Trigonal Ba2Sc3AlO8 from first principles

Ba2Sc3AlO8 was modelled from BaSc2O4 (Fd-3m; itself a constructed crystal) by replacing 25% of the Sc by Al in an ordered pattern.

Method
r2SCAN: meta-GGA DFT (VASP), gave the structure
HSE06: hybrid DFT (VASP), at the r2SCAN geometry
PBEsol: plane-wave DFT (VASP), relaxed for itself
MACE-MPA-0: machine-learned potential, relaxed for itself

Computing times, on virtual CPUs of a shared Intel Xeon server
Method | k-points | One run
r2SCAN (VASP) | 4×4×4 | 4.7 min on 1 CPU
PBEsol (VASP) | 4×4×4 | 2.5 min on 1 CPU
HSE06 (VASP) | 3×3×3 | 7.8 min on 16 CPUs
MACE-MPA-0 | n/a | under 1 s on 1 CPU
One run is the wall time to compute the 14-atom cell from scratch, at fixed geometry with those k-points, plus any analysis of its bands, orbitals and charges, which differs between methods.

Structure
{"space_group": "R-3m (No. 166, hexagonal axes)", "abc_angstrom": [6.687, 6.687, 15.567], "angles": [90, 90, 120], "sites": [["O", "6c", 0, 0, 0.2276], ["O", "18h", 0.1298, 0.2596, 0.0844], ["Al", "3a", 0, 0, 0], ["Sc", "9d", 0, 0.5, 0.5], ["Ba", "6c", 0, 0, 0.3797]]}

Ba has 4 O at 2.37 to 2.43 Å; Sc has 6 O at 2.15 to 2.17 Å; Al has 6 O at 2.00 Å.

Properties
Band gap (eV): r2SCAN gives 3.39, HSE06 gives 4.38, PBEsol gives 2.81
Formation energy (eV/atom): r2SCAN gives −3.354, PBEsol gives −3.165, MACE-MPA-0 gives −3.148
Volume per atom (Å³): r2SCAN gives 14.35, PBEsol gives 14.13, MACE-MPA-0 gives 14.76
Mean static permittivity: PBEsol gives 23.9
Bulk modulus (GPa): r2SCAN gives 134, PBEsol gives 132, MACE-MPA-0 gives 125
Harmonic-mean electron mass (m_e): r2SCAN gives 0.653, PBEsol gives 0.588
Harmonic-mean hole mass (m_e): r2SCAN gives 1.35, PBEsol gives 1.29

In r2SCAN the gap is indirect; the valence edge is mainly O p.

Stability
At 0 K, PBEsol finds no imaginary vibration at the zone centre.